Relaxed crystal structures

Ca4AsCl5 (C2/m), relaxed in r2SCAN:
{"group": "C2/m", "cell": {"a": 17.595, "b": 4.14, "c": 8.058, "beta": 106.5}, "sites": [["Ca", "4i", 0.1691, 0, 0.119], ["Ca", "4i", 0.4984, 0, 0.7534], ["As", "2a", 0, 0, 0], ["Cl", "2c", 0, 0, 0.5], ["Cl", "4i", 0.3303, 0, 0.1275], ["Cl", "4i", 0.3321, 0, 0.6595]]}
